Relaxed point defects in Ba2FeUO6 (Fm-3m)

Each is one defect in a periodic cell, named by the atoms that it adds and removes. Nearby atoms may have rearranged, and its site needn't be the most stable one. Unless it was free, the lattice is the bulk crystal's, which may come from another functional.

One interstitial O atom (Ba12Fe6O37U6, net moment 36 μB), relaxed in r2SCAN+U with the lattice free:
61
Lattice="4.2168 -8.3914 -4.188 -4.2419 -4.1961 -8.401 4.2165 8.3906 -4.1869" pbc="T T T"
O 3.962 -4.197 -14.758
O 2.132 -8.404 -12.631
U 4.195 -4.191 -12.641
O 4.192 -2.029 -12.618
O 2.123 0.022 -12.647
O 2.039 -4.187 -12.536
O -0.014 -4.183 -10.568
O 4.133 -0.008 -10.554
O 0.01 -8.351 -10.453
Ba 2.094 -6.27 -10.529
O 4.289 -4.188 -10.495
Ba 2.091 -2.111 -10.538
Ba 6.297 -2.102 -10.522
O -0.003 -0.025 -10.462
Ba 2.068 1.96 -10.434
O -2.385 -4.187 -8.882
O 2.204 -4.192 -8.52
O 6.311 0.005 -8.479
O 2.146 4.201 -8.536
Fe -0.029 -8.372 -8.411
O 2.026 -8.349 -8.392
O -0.019 -6.305 -8.391
O 4.231 -6.226 -8.418
U 0.068 -4.186 -8.393
Fe 4.219 -4.189 -8.42
O -0.013 -2.068 -8.394
O 4.211 -2.147 -8.406
Fe -0.034 -0.005 -8.406
O 2.021 -0.021 -8.356
U 4.174 -0.008 -8.397
Fe 8.274 0.005 -8.404
O -0.029 2.04 -8.43
O 4.18 2.142 -8.401
O -1.973 -4.186 -7.491
O 4.168 -4.202 -6.358
O -0.048 0.02 -6.363
O 4.147 4.215 -6.37
Ba 2.1 -6.294 -6.305
Ba 2.113 -2.084 -6.28
Ba 6.3 -2.096 -6.292
Ba 2.091 2.119 -6.313
Ba 6.293 2.106 -6.296
O 0.29 -4.185 -6.245
Ba -2.14 -1.945 -6.239
O 4.247 -0.001 -6.25
Fe -0.009 -4.188 -4.251
O 4.172 -6.348 -4.181
U 4.209 -4.203 -4.206
O -0.026 -2.133 -4.224
O 4.216 -2.05 -4.216
U -0.017 0.022 -4.214
O 2.15 0.004 -4.211
Fe 4.214 0.007 -4.186
O 4.208 2.065 -4.227
O 2.054 4.206 -4.188
U 4.205 4.215 -4.223
O 4.171 6.357 -4.192
O 2.071 -4.191 -4.114
Ba 2.113 -2.127 -2.159
Ba 2.121 2.143 -2.158
O -0.111 0.012 -2.105

One interstitial S atom (Ba16Fe8O48SU8, net moment 48 μB), relaxed in r2SCAN+U with the lattice free:
81
Lattice="8.3983 -0.0098 -8.3809 0 -8.5264 8.3711 -8.3983 -0.0099 -8.381" pbc="T T T"
O 0.001 -0.285 -14.785
Fe 0.002 -4.275 -12.571
O 0.002 -2.172 -12.57
O -2.157 -0.019 -12.63
O 2.16 -0.019 -12.629
O 0.002 -4.175 -10.566
Ba -2.09 -2.121 -10.55
O -4.194 -0.052 -10.582
O 4.197 -0.052 -10.582
Ba 2.093 -2.121 -10.55
S 0.002 -6.707 -8.664
O 0.001 -1.936 -8.554
O -2.103 -4.186 -8.388
O 2.106 -4.186 -8.388
U 0.002 -4.043 -8.374
O -4.124 -2.223 -8.403
O 4.128 -2.223 -8.403
O -6.304 -0.319 -8.389
O 6.307 -0.318 -8.389
U -4.205 -0.056 -8.429
U 4.208 -0.056 -8.429
O 0.001 -5.999 -7.185
O -4.208 -4.317 -6.38
O 4.211 -4.317 -6.38
Ba -2.295 -6.447 -6.268
Ba 2.298 -6.447 -6.268
Ba -6.286 -2.212 -6.313
Ba 6.289 -2.212 -6.313
Ba -2.118 -2.073 -6.285
Ba 2.121 -2.073 -6.285
O 0.001 -0.038 -6.341
O 0.002 -3.706 -6.211
U 0.001 -8.529 -4.285
O 0.001 -6.353 -4.336
Fe 0.002 -4.243 -4.28
O -4.2 -2.097 -4.257
O 4.203 -2.097 -4.257
O -4.185 -6.438 -4.217
O 4.188 -6.438 -4.217
O -6.337 -4.276 -4.235
U -4.189 -4.259 -4.238
O -2.052 -4.266 -4.236
O 2.055 -4.266 -4.236
U 4.192 -4.259 -4.238
O 6.34 -4.276 -4.235
Fe -4.195 -0.034 -4.227
Fe 4.198 -0.034 -4.227
O 0.002 -2.13 -4.023
Ba -6.16 -6.369 -2.26
Ba 6.163 -6.369 -2.26
Ba -2.089 -6.428 -2.166
Ba 2.092 -6.428 -2.166
O 0.001 -4.409 -2.192
O 0.001 -8.425 -2.141
O -4.216 -4.26 -2.09
O 4.219 -4.26 -2.09
Ba -2.106 -2.187 -2.138
Ba 2.109 -2.187 -2.138
O 0.002 -0.017 -2.052
O 0.001 -2.277 -0.166
O -2.065 -8.48 -0.058
Fe 0.001 -8.501 -0.056
O 2.068 -8.48 -0.058
O -4.305 -6.388 -0.076
O 4.308 -6.388 -0.076
U 0.001 -4.38 -0.051
O -2.173 -4.339 -0.05
O 2.176 -4.339 -0.05
O 0.001 -6.501 0.019
Fe -4.219 -4.271 -0.044
Fe 4.222 -4.271 -0.044
Fe 0.001 -0.392 0.004
O -4.174 -8.525 2.104
O 4.177 -8.525 2.104
Ba -2.097 -6.426 2.052
Ba 2.1 -6.426 2.052
O 0.001 -4.264 2.103
O -2.163 -8.513 4.158
U 0.001 -8.522 4.191
O 2.166 -8.513 4.158
O 0.001 -6.343 4.164

One interstitial Ni atom (Ba16Fe8NiO48U8, net moment 48 μB), relaxed in r2SCAN+U with the lattice free:
81
Lattice="8.3853 0.0208 -8.4629 -8.4074 -8.425 -0.0005 -8.3709 8.3892 -0.0061" pbc="T T T"
O -4.202 -2.161 -8.462
O -6.37 0.036 -8.455
O -2.033 0.009 -8.457
U -4.184 -0.01 -8.448
O -4.171 -4.174 -6.435
Ba -6.304 -2.113 -6.36
Ba -2.077 -2.115 -6.386
O -8.398 -0.03 -6.372
O -0.014 -0.028 -6.427
O 4.22 -0.012 -6.42
Ba -2.08 2.109 -6.361
Ba 2.136 2.095 -6.425
O -4.169 4.189 -6.383
Ba -2.112 -6.333 -6.343
O 0.03 -4.23 -6.317
Ba 2.133 -2.107 -6.349
O -4.199 0.011 -6.295
O 0.008 4.22 -6.326
Ba -2.104 6.315 -6.33
Ba -6.287 2.088 -5.901
O -4.157 -6.266 -4.323
O -6.341 -4.198 -4.296
U -4.162 -4.165 -4.28
O -2.015 -4.176 -4.264
O 0.002 -2.174 -4.26
O -4.178 -2.035 -4.258
O -2.148 -0.016 -4.253
U -0.012 -0.031 -4.278
O 2.119 -0.031 -4.324
O 0.018 2.142 -4.302
Fe 0.012 4.212 -4.262
Fe -4.149 8.379 -4.274
O -8.392 -2.193 -4.225
O -10.495 -0.031 -4.207
U -8.397 -0.046 -4.206
O -6.233 -0.031 -4.187
Fe -4.165 -0.026 -4.222
O -4.166 2.028 -4.182
O -8.389 2.131 -4.18
Fe -8.381 4.198 -4.221
O -6.33 4.182 -4.177
U -4.148 4.187 -4.21
O -1.997 4.18 -4.232
O -4.159 6.257 -4.224
Ba -6.239 -6.354 -2.619
O -8.368 -4.248 -2.168
O -4.165 -0.032 -2.177
O -8.392 4.204 -2.158
O -4.166 -4.2 -2.109
Ba -10.5 -2.119 -2.117
Ba -6.283 -2.142 -2.126
Ba -2.077 -2.115 -2.127
O -12.579 -0.026 -2.074
O -8.395 -0.047 -2.056
O 0.017 -0.023 -2.115
Ba -10.495 2.076 -2.139
Ba -6.282 2.089 -2.058
Ba -2.05 2.09 -2.125
O -4.143 4.201 -2.052
Ba -6.245 6.307 -2.145
O -8.34 -6.408 -0.013
Ni -6.292 -6.325 -0.024
O -6.209 -4.275 -0.02
Fe -12.573 -4.232 -0.013
O -10.513 -4.25 -0.007
U -8.379 -4.233 -0.012
O -4.197 -2.19 -0.022
O -8.361 -2.093 -0.01
Fe -8.377 -0.027 -0.012
O -6.341 -0.013 -0.026
U -4.176 -0.019 -0.038
O -2.008 0 -0.032
O -8.365 2.035 -0.01
O -4.181 2.148 -0.02
O -12.614 2.156 -0.011
Fe -12.53 4.199 -0.016
O -10.521 4.167 -0.006
U -8.371 4.189 -0.01
O -6.223 4.182 -0.015
O -8.349 6.344 -0.01
Fe -8.384 8.354 -0.014

One interstitial C atom (Ba16CFe8O48U8, net moment 44 μB), relaxed in r2SCAN+U with the lattice free:
81
Lattice="-8.4981 -0.1013 8.4997 0.0136 8.4172 8.411 -8.4179 8.4248 -0.0215" pbc="T T T"
O -4.082 4.311 2.026
Ba -2.128 2.147 2.134
Ba -6.188 6.272 2.141
O -8.17 8.683 2.104
O -4.211 2.07 4.124
O -6.325 4.273 4.12
O -8.534 6.207 4.077
O -10.623 8.405 4.05
Fe -4.229 -0.047 4.227
O -2.031 4.202 4.198
U -4.149 4.251 4.151
O -4.079 6.375 4.172
Fe -4.209 8.433 4.201
Fe -8.397 12.623 4.194
U -8.461 8.363 4.258
O -6.367 8.308 4.377
O -8.401 10.457 4.367
Ba -6.118 2.321 6.095
O -4.191 4.222 6.337
O -8.314 4.306 6.255
Ba -6.314 6.345 6.315
Ba -2.139 6.271 6.262
O -12.51 8.487 6.254
Ba -10.487 10.533 6.276
Ba -6.341 10.493 6.32
Ba -10.588 6.242 6.374
O -8.616 8.23 6.413
O -4.094 8.382 6.38
O -8.4 12.687 6.367
C -7.888 0.617 7.643
O -8.398 1.763 8.002
O -15.081 8.749 7.959
O -10.475 4.141 8.322
O -12.89 6.359 8.346
O -6.45 8.483 8.321
O -6.284 4.032 8.436
U -8.401 4.168 8.378
Fe -4.216 4.185 8.448
U -12.665 8.426 8.371
Fe -8.476 8.363 8.438
O -8.632 10.385 8.362
O -12.533 10.552 8.398
Fe -4.199 12.604 8.385
O -10.615 12.771 8.42
O -4.41 6.184 8.461
U -4.296 8.342 8.479
O -4.079 10.432 8.514
O -6.357 12.378 8.5
U -8.449 12.536 8.464
O -8.049 14.681 8.506
O -8.366 6.305 8.561
O -10.539 8.234 8.583
O -2.143 8.178 8.626
Fe -8.773 16.313 8.97
O -12.908 8.382 10.436
O -8.482 3.937 10.45
O -8.346 8.453 10.496
Ba -10.573 10.427 10.55
Ba -6.303 10.498 10.492
O -12.647 12.57 10.513
Ba -6.393 6.231 10.586
Ba -10.528 6.255 10.558
O -4.414 8.277 10.641
O -8.533 12.454 10.62
Ba -14.78 10.49 10.691
Ba -10.732 14.543 10.68
U -8.398 8.426 12.635
O -10.478 8.463 12.635
O -14.829 12.585 12.627
Fe -8.447 12.609 12.62
O -8.469 6.342 12.673
O -12.752 10.405 12.671
U -12.696 12.54 12.688
O -10.525 12.505 12.741
O -12.64 14.713 12.722
O -6.279 8.39 12.803
O -8.329 10.548 12.758
Ba -10.779 10.424 14.764
O -12.768 12.477 14.817
Ba -14.821 14.506 14.763
O -8.436 8.391 15.056

One interstitial P atom (Ba16Fe8O48PU8, net moment 45 μB), relaxed in r2SCAN+U with the lattice free:
81
Lattice="-8.4344 -0.0263 8.3902 -0.0002 8.3675 8.3631 -8.5603 0.1516 -8.517" pbc="T T T"
O -8.647 0.156 -6.492
O -6.449 0.344 -4.378
U -8.539 0.176 -4.327
O -8.737 2.307 -4.342
Fe -4.285 0.081 -4.243
O -8.742 4.332 -2.313
O -4.362 0.083 -2.177
Ba -10.587 2.165 -2.174
Ba -6.392 2.206 -2.214
O -8.454 0.093 -2.122
O -6.45 4.368 -0.354
U -8.54 4.318 -0.183
O -8.644 6.485 -0.166
Fe -8.473 0.073 -0.082
O -2.108 0.105 -0.115
O -8.457 2.113 -0.103
O -4.361 2.17 -0.089
Fe -4.285 4.236 -0.09
Fe -12.73 4.329 -0.111
Fe -8.562 8.502 -0.144
U -4.277 0.036 -0.044
O -12.651 2.173 0.038
O -10.704 4.281 0.062
O -13.05 4.37 1.839
Ba -10.785 6.558 1.8
Ba -6.4 2.143 1.933
O -8.161 4.291 1.895
Ba -10.649 2.148 2.011
Ba -14.869 2.187 2.003
Ba -6.28 6.371 1.985
O -8.478 0.079 2.081
O -4.194 0.051 2.118
Ba -2.107 2.124 2.062
O -4.464 4.115 2.181
Fe -8.881 4.781 3.578
O -10.782 4.632 3.707
O -12.585 2.243 4.034
O -2.079 4.323 4.031
U -12.849 4.351 4.004
O -13.042 6.516 3.986
Fe -12.73 8.469 4.028
O -8.766 2.495 4.063
O -8.159 6.467 4.056
O -10.704 8.3 4.076
U -8.399 0.02 4.236
O -6.301 0.208 4.187
U -4.226 4.108 4.25
O -14.999 4.163 4.198
O -4.461 6.176 4.244
O -4.033 1.982 4.293
O -6.628 3.821 4.544
P -7.895 3.135 5.243
O -8.777 4.322 5.848
O -12.579 4.32 6.112
Ba -10.868 2.118 6.236
Ba -2.108 6.295 6.232
Ba -14.869 6.354 6.17
Ba -10.652 6.351 6.209
Ba -6.402 6.429 6.211
O -12.653 8.321 6.18
O -4.027 4.062 6.376
Ba -5.88 1.729 6.626
O -6.301 4.17 8.145
U -8.398 4.121 8.332
O -4.196 6.24 8.304
O -8.475 6.276 8.277
O -10.474 8.413 8.306
O -8.298 1.995 8.436
O -10.456 4.052 8.422
O -12.543 6.24 8.397
O -14.797 8.333 8.391
U -12.614 8.347 8.375
O -6.438 8.349 8.375
Ba -6.39 6.298 10.423
O -8.307 4.183 10.487
Ba -10.522 6.254 10.466
O -12.54 8.322 10.481
O -8.311 6.234 12.543
Fe -8.455 4.169 12.552
O -10.456 8.302 12.67
O -8.295 8.298 14.725
